Relaxed structures: BeCu2SnSe4

The Cu and Sn atoms of BeCu2SnSe4 were arranged in different patterns on the sites that they share. All patterns used one cell of 16 atoms with 6 of these sites, and the atoms and the lattice relaxed.

BeCu2SnSe4 (C2), relaxed in r2SCAN (VASP):
{"group": "C2", "cell": {"a": 7.913, "b": 11.018, "c": 5.596, "beta": 134.99}, "sites": [["Be", "2a", 0, 0.5002, 0], ["Cu", "2a", 0, 0.9997, 0], ["Cu", "2b", 0, 0.2497, 0.5], ["Se", "4c", 0.2239, 0.3871, 0.4746], ["Se", "4c", 0.2494, 0.113, 0.9737], ["Sn", "2b", 0, 0.7502, 0.5]]}

BeCu2SnSe4 (started in C2), relaxed in PBEsol (VASP) (doubtful: it relaxed to a cell whose proportions differ from the given one's by over 8%):
{"group": "I-4", "cell": {"a": 5.555, "c": 10.968}, "sites": [["Be", "2b", 0, 0, 0.5], ["Cu", "2a", 0, 0, 0], ["Cu", "2d", 0, 0.5, 0.75], ["Se", "8g", 0.2223, 0.2539, 0.612], ["Sn", "2c", 0, 0.5, 0.25]]}

BeCu2SnSe4 (Fmm2), relaxed in r2SCAN (VASP):
{"group": "Fmm2", "cell": {"a": 7.812, "b": 7.816, "c": 11.282}, "sites": [["Be", "4a", 0, 0, 0.5], ["Cu", "8b", 0.25, 0.25, 0.2498], ["Se", "8c", 0, 0.2242, 0.3725], ["Se", "8d", 0.224, 0, 0.6276], ["Sn", "4a", 0, 0, 0.0001]]}

BeCu2SnSe4 (Fmm2), relaxed in PBEsol (VASP) (doubtful: it relaxed to a cell whose proportions differ from the given one's by over 8%):
{"group": "Fmm2", "cell": {"a": 7.783, "b": 7.783, "c": 11.166}, "sites": [["Be", "4a", 0, 0, 0.5], ["Cu", "8b", 0.25, 0.25, 0.25], ["Se", "8c", 0, 0.2217, 0.3709], ["Se", "8d", 0.2218, 0, 0.6291], ["Sn", "4a", 0, 0, 0.9999]]}

BeCu2SnSe4 (Ama2), relaxed in PBEsol (VASP) (doubtful: it relaxed to a cell whose proportions differ from the given one's by over 8%):
{"group": "Ama2", "cell": {"a": 7.794, "b": 7.934, "c": 10.981}, "sites": [["Be", "4b", 0.25, 0.2542, 0.2522], ["Cu", "4a", 0, 0, 0.9822], ["Cu", "4b", 0.25, 0.2308, 0.7455], ["Se", "4b", 0.25, 0.0006, 0.3588], ["Se", "4b", 0.25, 0.4806, 0.362], ["Se", "8c", 0.0123, 0.2133, 0.1375], ["Sn", "4a", 0, 0, 0.5241]]}

BeCu2SnSe4 (Aem2), relaxed in PBEsol (VASP) (doubtful: it relaxed to a cell whose proportions differ from the given one's by over 8%):
{"group": "Aem2", "cell": {"a": 7.89, "b": 7.848, "c": 11.022}, "sites": [["Be", "4c", 0.2686, 0.25, 0.2485], ["Cu", "4b", 0.5, 0, 0.0098], ["Cu", "4c", 0.2642, 0.25, 0.7509], ["Se", "4c", 0.0103, 0.25, 0.1499], ["Se", "4c", 0.4873, 0.25, 0.1305], ["Se", "8d", 0.2769, 0.0117, 0.3617], ["Sn", "4a", 0, 0, 0.4869]]}
